Relaxed structures from a DFT study of these cases:
- a top Zn atom (originally bonded to 3 O) carrying 2 Cl and 2 py (the surface has 2 H on its O atoms; py = pyridine) on bare wurtzite ZnO(10-10)
- the reaction ZnCl2(py)* + pyridine(g) → ZnCl2(py)2* (py = pyridine) at a top Zn atom (originally bonded to 3 O) on bare wurtzite ZnO(10-10)
- the reaction ZnCl2(py)2* + 2 H* (on O) → Zn vacancy holding 2 H + ZnCl2(py)2(g) (py = pyridine) at a top Zn atom (originally bonded to 3 O) on bare wurtzite ZnO(10-10)
- the reaction Zn* + 2 HCl(g) + 2 pyridine(g) → Zn vacancy holding 2 H + ZnCl2(py)2(g) (py = pyridine) at a top Zn atom (originally bonded to 3 O) on bare wurtzite ZnO(10-10)
- a top Zn atom (originally bonded to 3 O) carrying 2 Cl and 1 py (the surface has 2 H on its O atoms; py = pyridine) on bare wurtzite ZnO(10-10)
- the etch reaction ZnO(s) + 2 HCl(g) + 2 pyridine(g) → ZnCl2(py)2(g) + H2O(g) (py = pyridine) of bulk ZnO (P63mc)

They can include metastable forms and reference structures, such as a clean host or a free molecule. Learned potentials proposed many of the starting structures, and made any amorphous part.

A slab (C10Cl2H12N2O64Zn64), relaxed in r2SCAN+rVV10 with the first 64 atoms held:
154
Lattice="12.232 0 0 -5.4269 10.9622 0 0 0 30" pbc="T T F"
O 2.527 0.332 6
O 8.643 0.332 6
O 4.228 3.072 6
O 10.344 3.072 6
O -0.187 5.813 6
O 5.929 5.813 6
O 1.514 8.554 6
O 7.63 8.554 6
Zn 0.992 1.289 6.344
Zn 7.108 1.289 6.344
Zn 2.693 4.03 6.344
Zn 8.809 4.03 6.344
Zn -1.722 6.77 6.344
Zn 4.394 6.77 6.344
Zn -0.02 9.511 6.344
Zn 6.096 9.511 6.344
Zn 3.892 1.382 6.815
Zn 10.008 1.382 6.815
Zn -0.522 4.123 6.815
Zn 5.593 4.123 6.815
Zn 1.179 6.863 6.815
Zn 7.295 6.863 6.815
Zn -3.236 9.604 6.815
Zn 2.88 9.604 6.815
O 5.562 0.35 6.964
O 11.678 0.35 6.964
O 1.147 3.091 6.964
O 7.263 3.091 6.964
O 2.848 5.832 6.964
O 8.964 5.832 6.964
O -1.566 8.572 6.964
O 4.55 8.572 6.964
O 3.349 1.715 8.765
O 9.465 1.715 8.765
O -1.066 4.455 8.765
O 5.05 4.455 8.765
O 0.635 7.196 8.765
O 6.751 7.196 8.765
O -3.779 9.936 8.765
O 2.336 9.936 8.765
Zn 6.102 0.01 8.878
Zn 12.218 0.01 8.878
Zn 1.687 2.75 8.878
Zn 7.803 2.75 8.878
Zn 3.389 5.491 8.878
Zn 9.505 5.491 8.878
Zn -1.026 8.231 8.878
Zn 5.09 8.231 8.878
Zn 3.021 0.02 9.675
Zn 9.136 0.02 9.675
Zn 4.722 2.76 9.675
Zn 10.838 2.76 9.675
Zn 0.307 5.501 9.675
Zn 6.423 5.501 9.675
Zn 2.008 8.242 9.675
Zn 8.124 8.242 9.675
O 0.285 1.722 9.758
O 6.401 1.722 9.758
O 1.986 4.463 9.758
O 8.102 4.463 9.758
O -2.428 7.203 9.758
O 3.688 7.203 9.758
O -0.727 9.944 9.758
O 5.389 9.944 9.758
O 8.593 0.358 11.549
O 7.601 8.579 11.544
O 2.487 0.332 11.572
Zn 0.818 1.386 11.642
Zn 6.914 1.401 11.642
O 4.199 3.068 11.581
O 10.304 3.095 11.551
Zn 2.532 4.125 11.637
Zn 8.623 4.137 11.635
O -0.211 5.823 11.557
O 5.92 5.846 11.567
Zn -1.89 6.855 11.625
Zn 4.242 6.877 11.638
O 1.476 8.577 11.553
Zn -0.2 9.621 11.641
Zn 5.923 9.602 11.631
Zn 10.004 1.378 12.418
Zn -0.517 4.107 12.432
Zn 1.198 6.855 12.418
Zn -3.226 9.577 12.444
Zn 2.866 9.616 12.439
O 11.667 0.338 12.547
Zn 3.867 1.355 12.501
O 1.152 3.085 12.546
O 7.241 3.102 12.545
Zn 5.576 4.148 12.46
Zn 7.31 6.905 12.516
O -1.571 8.546 12.543
O 4.529 8.584 12.549
O 5.553 0.349 12.554
O 2.863 5.826 12.551
O 8.971 5.827 12.552
O 9.429 1.735 14.305
O -1.092 4.463 14.328
O 0.641 7.22 14.316
O 2.292 9.957 14.348
O 3.327 1.648 14.406
O 5.066 4.462 14.394
O 6.851 7.279 14.363
Zn -1.027 8.294 14.445
O -3.812 9.848 14.368
Zn 6.028 0.028 14.509
Zn 1.7 2.757 14.493
Zn 7.752 2.777 14.465
Zn 3.387 5.499 14.497
Zn 9.429 5.471 14.451
Zn 5.171 8.221 14.452
Zn 6.732 10.958 14.483
H -4.102 8.961 14.665
Zn 0.445 5.423 14.935
Zn 2.206 8.139 14.919
Zn 4.861 2.644 14.973
Zn -1.259 2.665 14.954
Zn 6.589 5.529 14.995
Zn 3.822 10.912 14.966
O 0.298 1.696 15.238
O 1.987 4.468 15.31
O 8.087 4.453 15.346
O 3.747 7.207 15.313
O -0.764 9.942 15.297
O 5.356 9.939 15.329
O 6.424 1.713 15.353
O -2.1 6.996 15.428
Zn -2.372 10.907 15.394
H -2.718 7.37 16.061
H 5.3 8.501 17.069
H 8.358 3.15 17.2
H 4.876 6.077 17.158
H -1.52 3.921 17.443
C 9.136 2.446 17.478
C 5.815 6.458 17.546
C 6.021 7.832 17.525
Cl 2.375 0.284 17.556
H 7.836 0.731 17.621
C 10.455 2.874 17.57
C 8.854 1.098 17.685
C -0.778 1.944 17.846
H 0.266 2.226 17.892
C 9.901 0.241 17.982
N 11.179 0.65 18.048
N 7.123 8.4 18.031
H 6.665 4.569 18.124
C 6.802 5.643 18.083
H 4.297 10.153 18.18
C 8.08 7.606 18.547
Zn -4.951 10.373 18.537
C 7.965 6.229 18.571
H 8.762 5.633 18.995
H -3.292 8.113 18.97
Cl -4.732 10.328 20.704

A slab (C10Cl2H12N2O64Zn64), relaxed in r2SCAN+rVV10 with the first 64 atoms held:
154
Lattice="12.232 0 0 -5.4269 10.9622 0 0 0 30" pbc="T T F"
O 2.527 0.332 6
O 8.643 0.332 6
O 4.228 3.072 6
O 10.344 3.072 6
O -0.187 5.813 6
O 5.929 5.813 6
O 1.514 8.554 6
O 7.63 8.554 6
Zn 0.992 1.289 6.344
Zn 7.108 1.289 6.344
Zn 2.693 4.03 6.344
Zn 8.809 4.03 6.344
Zn -1.722 6.77 6.344
Zn 4.394 6.77 6.344
Zn -0.02 9.511 6.344
Zn 6.096 9.511 6.344
Zn 3.892 1.382 6.815
Zn 10.008 1.382 6.815
Zn -0.522 4.123 6.815
Zn 5.593 4.123 6.815
Zn 1.179 6.863 6.815
Zn 7.295 6.863 6.815
Zn -3.236 9.604 6.815
Zn 2.88 9.604 6.815
O 5.562 0.35 6.964
O 11.678 0.35 6.964
O 1.147 3.091 6.964
O 7.263 3.091 6.964
O 2.848 5.832 6.964
O 8.964 5.832 6.964
O -1.566 8.572 6.964
O 4.55 8.572 6.964
O 3.349 1.715 8.765
O 9.465 1.715 8.765
O -1.066 4.455 8.765
O 5.05 4.455 8.765
O 0.635 7.196 8.765
O 6.751 7.196 8.765
O -3.779 9.936 8.765
O 2.336 9.936 8.765
Zn 6.102 0.01 8.878
Zn 12.218 0.01 8.878
Zn 1.687 2.75 8.878
Zn 7.803 2.75 8.878
Zn 3.389 5.491 8.878
Zn 9.505 5.491 8.878
Zn -1.026 8.231 8.878
Zn 5.09 8.231 8.878
Zn 3.021 0.02 9.675
Zn 9.136 0.02 9.675
Zn 4.722 2.76 9.675
Zn 10.838 2.76 9.675
Zn 0.307 5.501 9.675
Zn 6.423 5.501 9.675
Zn 2.008 8.242 9.675
Zn 8.124 8.242 9.675
O 0.285 1.722 9.758
O 6.401 1.722 9.758
O 1.986 4.463 9.758
O 8.102 4.463 9.758
O -2.428 7.203 9.758
O 3.688 7.203 9.758
O -0.727 9.944 9.758
O 5.389 9.944 9.758
O 2.491 0.378 11.548
O 5.874 5.823 11.549
O 7.586 8.576 11.536
O 8.604 0.345 11.556
Zn 0.803 1.399 11.647
Zn 6.925 1.398 11.642
O 4.206 3.091 11.6
O 10.316 3.086 11.565
Zn 2.525 4.13 11.644
Zn 8.633 4.121 11.642
O -0.211 5.824 11.552
Zn -1.881 6.861 11.613
Zn 4.209 6.881 11.646
O 1.486 8.564 11.565
Zn -0.185 9.617 11.639
Zn 5.913 9.612 11.651
Zn 10.015 1.364 12.432
Zn 7.308 6.843 12.372
Zn -3.219 9.601 12.364
Zn 2.891 9.594 12.443
O 5.551 0.349 12.541
Zn 3.878 1.368 12.495
O 7.253 3.091 12.546
Zn -0.535 4.135 12.456
Zn 5.603 4.147 12.508
O 8.973 5.834 12.519
Zn 1.162 6.862 12.456
O -1.576 8.558 12.51
O 11.682 0.337 12.576
O 1.133 3.099 12.561
O 2.834 5.833 12.567
O 4.554 8.561 12.584
O 9.443 1.707 14.33
O 6.741 7.129 14.255
O 2.324 9.943 14.344
O -3.726 9.977 14.253
O 3.348 1.655 14.427
O 5.126 4.503 14.446
O -1.121 4.566 14.358
O 0.503 7.195 14.351
Zn 6.066 0.016 14.477
Zn 12.212 0.009 14.546
Zn 1.687 2.717 14.491
Zn 7.781 2.775 14.488
Zn 3.427 5.507 14.493
Zn 9.416 5.652 14.469
Zn -1.215 8.236 14.453
Zn 5.085 8.221 14.555
H 7.559 7.468 14.686
H -3.66 9.09 14.675
Zn -1.288 2.735 14.903
Zn 2.064 8.144 14.935
Zn 3.883 10.867 14.94
Zn 4.875 2.679 14.967
Zn 0.513 5.375 14.955
O -2.888 7.489 15.207
O 6.415 1.707 15.306
O 0.24 1.756 15.285
O 2.062 4.419 15.29
O 8.218 4.434 15.296
O 3.634 7.225 15.31
O -0.672 9.863 15.284
O 5.414 9.922 15.346
Zn -2.251 10.902 15.335
Zn 6.599 5.406 15.374
Zn -3.223 7.82 17.125
Cl 6.826 6.647 17.307
Cl -3.249 10.235 17.318
H -1.788 5.193 17.426
C -0.946 5.873 17.536
H 0.569 4.345 17.57
C 0.358 5.408 17.608
N -1.248 7.181 17.575
H 2.428 6.011 17.713
C 1.395 6.338 17.712
C -0.258 8.074 17.686
H -0.551 9.117 17.678
C 1.078 7.688 17.756
H 1.854 8.439 17.84
H 7.011 9.111 18.938
N -3.591 7.914 19.326
C 7.569 8.612 19.721
H -2.017 6.718 19.897
C -2.876 7.273 20.252
C 7.183 8.697 21.048
H 6.31 9.277 21.315
C -3.196 7.299 21.601
C 7.928 8.027 22.008
H -2.584 6.757 22.31
H 7.65 8.071 23.054

A slab (C10Cl2H12N2O64Zn64), relaxed in r2SCAN+rVV10 with the first 64 atoms held:
154
Lattice="12.232 0 0 -5.4269 10.9622 0 0 0 30" pbc="T T F"
O 2.527 0.332 6
O 8.643 0.332 6
O 4.228 3.072 6
O 10.344 3.072 6
O -0.187 5.813 6
O 5.929 5.813 6
O 1.514 8.554 6
O 7.63 8.554 6
Zn 0.992 1.289 6.344
Zn 7.108 1.289 6.344
Zn 2.693 4.03 6.344
Zn 8.809 4.03 6.344
Zn -1.722 6.77 6.344
Zn 4.394 6.77 6.344
Zn -0.02 9.511 6.344
Zn 6.096 9.511 6.344
Zn 3.892 1.382 6.815
Zn 10.008 1.382 6.815
Zn -0.522 4.123 6.815
Zn 5.593 4.123 6.815
Zn 1.179 6.863 6.815
Zn 7.295 6.863 6.815
Zn -3.236 9.604 6.815
Zn 2.88 9.604 6.815
O 5.562 0.35 6.964
O 11.678 0.35 6.964
O 1.147 3.091 6.964
O 7.263 3.091 6.964
O 2.848 5.832 6.964
O 8.964 5.832 6.964
O -1.566 8.572 6.964
O 4.55 8.572 6.964
O 3.349 1.715 8.765
O 9.465 1.715 8.765
O -1.066 4.455 8.765
O 5.05 4.455 8.765
O 0.635 7.196 8.765
O 6.751 7.196 8.765
O -3.779 9.936 8.765
O 2.336 9.936 8.765
Zn 6.102 0.01 8.878
Zn 12.218 0.01 8.878
Zn 1.687 2.75 8.878
Zn 7.803 2.75 8.878
Zn 3.389 5.491 8.878
Zn 9.505 5.491 8.878
Zn -1.026 8.231 8.878
Zn 5.09 8.231 8.878
Zn 3.021 0.02 9.675
Zn 9.136 0.02 9.675
Zn 4.722 2.76 9.675
Zn 10.838 2.76 9.675
Zn 0.307 5.501 9.675
Zn 6.423 5.501 9.675
Zn 2.008 8.242 9.675
Zn 8.124 8.242 9.675
O 0.285 1.722 9.758
O 6.401 1.722 9.758
O 1.986 4.463 9.758
O 8.102 4.463 9.758
O -2.428 7.203 9.758
O 3.688 7.203 9.758
O -0.727 9.944 9.758
O 5.389 9.944 9.758
O 7.616 8.57 11.541
O 2.492 0.336 11.551
O 8.591 0.359 11.554
Zn 0.817 1.371 11.65
Zn 6.923 1.412 11.633
O 4.202 3.087 11.575
O 10.3 3.093 11.554
Zn 2.526 4.135 11.64
Zn 8.615 4.131 11.641
O -0.22 5.831 11.565
O 5.916 5.832 11.557
Zn -1.912 6.865 11.625
Zn 4.244 6.866 11.643
O 1.479 8.574 11.561
Zn -0.195 9.62 11.616
Zn 5.942 9.591 11.633
Zn 10.028 1.366 12.416
Zn -0.536 4.115 12.44
Zn 1.18 6.861 12.432
Zn 2.895 9.601 12.417
Zn 3.849 1.37 12.468
O 1.139 3.093 12.543
Zn 5.583 4.149 12.471
Zn 7.313 6.904 12.515
O -1.561 8.573 12.516
O 4.539 8.573 12.55
Zn -3.274 9.602 12.536
O 5.545 0.348 12.552
O 11.669 0.323 12.553
O 7.243 3.088 12.578
O 2.847 5.835 12.573
O 8.976 5.811 12.557
O 9.46 1.732 14.309
O 6.775 7.17 14.332
O 2.31 9.94 14.342
Zn 6.136 0.095 14.403
O 3.4 1.701 14.378
O 5.086 4.442 14.409
O -1.09 4.478 14.367
O 0.576 7.238 14.366
Zn -1.149 8.218 14.378
O -3.693 9.901 14.372
Zn 1.716 2.739 14.469
Zn 7.793 2.761 14.497
Zn 3.425 5.486 14.513
Zn 9.433 5.488 14.482
Zn 5.184 8.2 14.468
Zn 6.86 10.826 14.489
Zn -1.2 2.635 14.949
Zn 0.498 5.396 14.903
Zn 2.203 8.114 14.9
Zn 3.878 10.897 14.919
Zn 4.917 2.648 15.017
Zn 6.638 5.459 15.021
O 0.342 1.644 15.218
H -3.318 7.736 15.201
Zn 2.907 0.046 15.299
O 2.017 4.443 15.309
O -2.494 7.227 15.313
O 3.734 7.2 15.327
O -0.716 9.948 15.31
O 5.377 9.922 15.326
O 6.461 1.68 15.401
O 8.137 4.411 15.4
H -0.535 9.833 16.251
H 5.18 6.418 17.045
H 5.812 8.799 16.985
H 8.815 3.315 17.265
C 9.596 2.61 17.54
H -1.045 4.072 17.5
C 6.101 6.726 17.536
C 6.412 8.08 17.539
Cl 2.828 0.4 17.561
C -1.313 3.029 17.63
H 8.294 0.896 17.688
C 9.313 1.262 17.747
C -0.319 2.093 17.899
H 0.725 2.376 17.941
C 10.355 0.398 18.043
N 11.635 0.802 18.11
H 6.737 4.779 18.201
C 6.951 5.842 18.186
N 7.477 8.566 18.191
H 4.745 10.311 18.236
Zn -4.495 10.531 18.637
C 8.081 6.343 18.821
C 8.298 7.708 18.822
H 8.773 5.691 19.338
H -3.105 8.153 19.359
Cl -4.144 10.625 20.783

A slab (C10Cl2H12N2O64Zn64), relaxed in r2SCAN+rVV10 with the first 64 atoms held:
154
Lattice="12.232 0 0 -5.4269 10.9622 0 0 0 30" pbc="T T F"
O 2.527 0.332 6
O 8.643 0.332 6
O 4.228 3.072 6
O 10.344 3.072 6
O -0.187 5.813 6
O 5.929 5.813 6
O 1.514 8.554 6
O 7.63 8.554 6
Zn 0.992 1.289 6.344
Zn 7.108 1.289 6.344
Zn 2.693 4.03 6.344
Zn 8.809 4.03 6.344
Zn -1.722 6.77 6.344
Zn 4.394 6.77 6.344
Zn -0.02 9.511 6.344
Zn 6.096 9.511 6.344
Zn 3.892 1.382 6.815
Zn 10.008 1.382 6.815
Zn -0.522 4.123 6.815
Zn 5.593 4.123 6.815
Zn 1.179 6.863 6.815
Zn 7.295 6.863 6.815
Zn -3.236 9.604 6.815
Zn 2.88 9.604 6.815
O 5.562 0.35 6.964
O 11.678 0.35 6.964
O 1.147 3.091 6.964
O 7.263 3.091 6.964
O 2.848 5.832 6.964
O 8.964 5.832 6.964
O -1.566 8.572 6.964
O 4.55 8.572 6.964
O 3.349 1.715 8.765
O 9.465 1.715 8.765
O -1.066 4.455 8.765
O 5.05 4.455 8.765
O 0.635 7.196 8.765
O 6.751 7.196 8.765
O -3.779 9.936 8.765
O 2.336 9.936 8.765
Zn 6.102 0.01 8.878
Zn 12.218 0.01 8.878
Zn 1.687 2.75 8.878
Zn 7.803 2.75 8.878
Zn 3.389 5.491 8.878
Zn 9.505 5.491 8.878
Zn -1.026 8.231 8.878
Zn 5.09 8.231 8.878
Zn 3.021 0.02 9.675
Zn 9.136 0.02 9.675
Zn 4.722 2.76 9.675
Zn 10.838 2.76 9.675
Zn 0.307 5.501 9.675
Zn 6.423 5.501 9.675
Zn 2.008 8.242 9.675
Zn 8.124 8.242 9.675
O 0.285 1.722 9.758
O 6.401 1.722 9.758
O 1.986 4.463 9.758
O 8.102 4.463 9.758
O -2.428 7.203 9.758
O 3.688 7.203 9.758
O -0.727 9.944 9.758
O 5.389 9.944 9.758
O 8.593 0.358 11.549
O 7.601 8.58 11.545
O 2.488 0.332 11.572
Zn 0.819 1.386 11.641
Zn 6.914 1.401 11.642
O 4.199 3.068 11.582
O 10.304 3.095 11.551
Zn 2.532 4.125 11.637
Zn 8.623 4.137 11.635
O -0.211 5.823 11.557
O 5.92 5.846 11.567
Zn -1.89 6.856 11.624
Zn 4.242 6.878 11.638
O 1.476 8.577 11.553
Zn -0.199 9.621 11.641
Zn 5.923 9.602 11.631
Zn 10.004 1.377 12.418
Zn -0.516 4.107 12.431
Zn 1.198 6.855 12.417
Zn -3.225 9.577 12.444
Zn 2.867 9.616 12.439
O 11.667 0.338 12.547
Zn 3.867 1.355 12.501
O 1.153 3.085 12.547
O 7.241 3.102 12.545
Zn 5.577 4.148 12.459
Zn 7.309 6.905 12.515
O -1.571 8.546 12.544
O 4.53 8.584 12.549
O 5.553 0.349 12.556
O 2.864 5.826 12.551
O 8.972 5.827 12.551
O 9.429 1.734 14.306
O -1.09 4.463 14.327
O 0.642 7.219 14.317
O 2.292 9.956 14.349
O 3.327 1.647 14.407
O 5.069 4.462 14.395
Zn 9.431 5.472 14.447
O 6.852 7.278 14.364
Zn -1.026 8.293 14.445
O -3.812 9.849 14.367
Zn 6.028 0.027 14.51
Zn 1.7 2.755 14.494
Zn 7.752 2.777 14.464
Zn 3.39 5.498 14.497
Zn 5.172 8.22 14.452
Zn 6.733 10.96 14.482
H -4.102 8.962 14.664
Zn 0.449 5.42 14.932
Zn 2.207 8.137 14.919
Zn 4.862 2.643 14.973
Zn -1.262 2.666 14.955
Zn 6.593 5.528 14.994
Zn 3.822 10.911 14.966
O 0.295 1.698 15.24
O 1.991 4.466 15.31
O 8.09 4.452 15.347
O 3.748 7.206 15.314
O -0.764 9.941 15.299
O 5.357 9.938 15.329
O 6.424 1.713 15.355
O -2.1 6.995 15.428
Zn -2.371 10.906 15.394
H -2.722 7.371 16.057
H 5.301 8.502 17.071
H 8.348 3.141 17.186
H 4.881 6.078 17.154
H -1.533 3.919 17.443
C 9.126 2.44 17.468
C 5.817 6.46 17.549
C 6.021 7.835 17.53
Cl 2.37 0.286 17.555
H 7.83 0.721 17.602
C 10.444 2.871 17.568
C 8.847 1.091 17.673
C -0.789 1.943 17.851
H 0.254 2.229 17.904
C 9.894 0.236 17.974
N 11.171 0.649 18.049
N 7.119 8.403 18.042
H 6.669 4.572 18.128
C 6.802 5.646 18.09
H 4.292 10.147 18.168
Zn -4.953 10.378 18.541
C 7.962 6.234 18.585
C 8.076 7.611 18.562
H 8.759 5.639 19.011
H -3.299 8.12 18.989
Cl -4.73 10.348 20.707

A slab (C10Cl2H12N2O64Zn64), relaxed in r2SCAN+rVV10 with the first 64 atoms held:
154
Lattice="12.232 0 0 -5.4269 10.9622 0 0 0 30" pbc="T T F"
O 2.527 0.332 6
O 8.643 0.332 6
O 4.228 3.072 6
O 10.344 3.072 6
O -0.187 5.813 6
O 5.929 5.813 6
O 1.514 8.554 6
O 7.63 8.554 6
Zn 0.992 1.289 6.344
Zn 7.108 1.289 6.344
Zn 2.693 4.03 6.344
Zn 8.809 4.03 6.344
Zn -1.722 6.77 6.344
Zn 4.394 6.77 6.344
Zn -0.02 9.511 6.344
Zn 6.096 9.511 6.344
Zn 3.892 1.382 6.815
Zn 10.008 1.382 6.815
Zn -0.522 4.123 6.815
Zn 5.593 4.123 6.815
Zn 1.179 6.863 6.815
Zn 7.295 6.863 6.815
Zn -3.236 9.604 6.815
Zn 2.88 9.604 6.815
O 5.562 0.35 6.964
O 11.678 0.35 6.964
O 1.147 3.091 6.964
O 7.263 3.091 6.964
O 2.848 5.832 6.964
O 8.964 5.832 6.964
O -1.566 8.572 6.964
O 4.55 8.572 6.964
O 3.349 1.715 8.765
O 9.465 1.715 8.765
O -1.066 4.455 8.765
O 5.05 4.455 8.765
O 0.635 7.196 8.765
O 6.751 7.196 8.765
O -3.779 9.936 8.765
O 2.336 9.936 8.765
Zn 6.102 0.01 8.878
Zn 12.218 0.01 8.878
Zn 1.687 2.75 8.878
Zn 7.803 2.75 8.878
Zn 3.389 5.491 8.878
Zn 9.505 5.491 8.878
Zn -1.026 8.231 8.878
Zn 5.09 8.231 8.878
Zn 3.021 0.02 9.675
Zn 9.136 0.02 9.675
Zn 4.722 2.76 9.675
Zn 10.838 2.76 9.675
Zn 0.307 5.501 9.675
Zn 6.423 5.501 9.675
Zn 2.008 8.242 9.675
Zn 8.124 8.242 9.675
O 0.285 1.722 9.758
O 6.401 1.722 9.758
O 1.986 4.463 9.758
O 8.102 4.463 9.758
O -2.428 7.203 9.758
O 3.688 7.203 9.758
O -0.727 9.944 9.758
O 5.389 9.944 9.758
O 8.606 0.359 11.547
O 4.173 3.089 11.55
O 1.467 8.579 11.549
O 7.616 8.571 11.546
O 2.513 0.345 11.575
Zn 0.838 1.38 11.635
Zn 6.922 1.374 11.62
O 10.303 3.068 11.572
Zn 8.632 4.131 11.626
O -0.216 5.819 11.567
O 5.918 5.836 11.557
Zn 4.233 6.848 11.634
Zn -1.891 6.88 11.631
Zn -0.206 9.635 11.637
Zn 5.953 9.601 11.62
Zn 2.502 4.14 11.655
Zn -0.531 4.105 12.444
Zn 5.571 4.124 12.431
Zn 1.169 6.878 12.444
Zn 2.898 9.597 12.402
Zn 3.866 1.417 12.504
Zn 10.001 1.355 12.469
O 7.247 3.071 12.526
O 8.971 5.821 12.523
Zn 7.31 6.899 12.519
O 4.558 8.573 12.527
Zn -3.257 9.579 12.522
O 11.67 0.338 12.554
O 5.543 0.37 12.575
O 1.14 3.072 12.588
O 2.832 5.842 12.57
O -1.552 8.567 12.55
O 5.044 4.421 14.305
O 2.328 9.931 14.263
Zn 0.126 0.037 14.405
O 3.425 1.747 14.444
O 9.453 1.669 14.385
Zn 7.795 2.759 14.39
O -1.117 4.487 14.355
Zn 9.42 5.527 14.443
O 0.584 7.221 14.371
O 6.789 7.174 14.362
Zn 5.136 8.095 14.376
O -3.724 9.953 14.363
Zn 6.092 0.003 14.45
Zn 1.699 2.722 14.538
Zn 3.403 5.483 14.526
Zn -1.082 8.291 14.473
Zn 0.476 5.391 14.903
Zn -1.265 2.686 15.001
Zn 6.55 5.424 14.953
Zn 2.161 8.155 14.953
Zn -2.237 10.869 14.979
H -3.318 7.75 15.164
Zn 3.681 10.927 15.215
O 0.272 1.703 15.349
Zn 4.814 2.777 15.317
O 1.995 4.447 15.326
O 8.097 4.418 15.276
O -2.496 7.244 15.291
O 3.709 7.217 15.305
O 5.407 9.935 15.257
O 6.486 1.68 15.413
O -0.661 9.941 15.383
H 5.627 9.742 16.176
Zn 6.956 1.763 17.289
H -0.186 10.341 17.336
Cl 2.943 10.609 17.361
Cl 5.051 3.578 17.466
H 9.953 1.485 17.674
C 9.819 2.557 17.734
H -0.325 3.008 17.659
C -1.326 3.417 17.739
N 8.544 2.988 17.808
C -1.556 4.787 17.85
C 8.336 4.311 17.894
H 7.301 4.623 17.926
C 9.372 5.235 17.942
H -0.727 5.487 17.853
H -3.092 6.29 17.982
C -0.288 10.695 18.362
N 5.829 0.828 18.708
H -1.686 9.186 18.928
C -1.132 10.055 19.258
C 5.71 1.314 19.949
H 6.269 2.216 20.166
C -1.246 10.547 20.549
C 4.906 0.716 20.902
H -1.893 10.063 21.269
H 4.846 1.138 21.896
